Computed properties of Au2SnGeAs2 (P1)

Au2SnGeAs2 was modelled from AuSnAs (C2; itself a constructed crystal) by replacing 50% of the Sn by Ge in an ordered pattern.

Structure relaxed by PBEsol in our DFT code. Also run on that structure: TASK (VASP). Relaxed separately: the machine-learned potential MACE-MPA-0 and r2SCAN (GPAW).

Computing times, on virtual CPUs of a shared AMD EPYC server
Method | k-points | One run
PBEsol (our DFT code) | 8×8×7 | 3.8 min on 1 CPU
TASK (VASP) | 8×8×7 | not given
r2SCAN (GPAW) | 8×8×7 | not given
MACE-MPA-0 | n/a | under 1 s on 1 CPU
One run is the wall time to compute the 6-atom cell from scratch, at fixed geometry with those k-points, plus any analysis of its bands, orbitals and charges, which differs between methods.

TASK is a meta-GGA for band gaps, whose exchange depends strongly on the kinetic energy density, with LDA correlation.

The crystal is triclinic (P1). Its primitive cell in JSON:
{"lattice_angstrom": [[-3.7705, 3.1977, 0.0926], [-3.7682, -3.1963, 0.0198], [-2.9702, 0.0663, 5.7408]], "species": ["As", "As", "Ge", "Sn", "Au", "Au"], "fractional": [[0.9707, 0.6887, 0.5716], [0.3328, 0.0629, 0.408], [0.1614, 0.4111, 0.0917], [0.5524, 0.8092, 0.9262], [0.7668, 0.7455, 0.2574], [0.2445, 0.2539, 0.7452]]}

Property | Method and value
Band gap (eV) | PBEsol gives 0.00, TASK gives 0.20
Formation energy (eV/atom) | PBEsol gives −0.064, MACE-MPA-0 gives −0.053, r2SCAN gives −0.089
Volume per atom (Å³) | PBEsol gives 22.88, MACE-MPA-0 gives 24.78, r2SCAN gives 23.60
Bulk modulus (GPa) | MACE-MPA-0 gives 45

It has no band gap in PBEsol.

At 0 K, MACE-MPA-0 finds no imaginary vibration in a supercell of 48 atoms.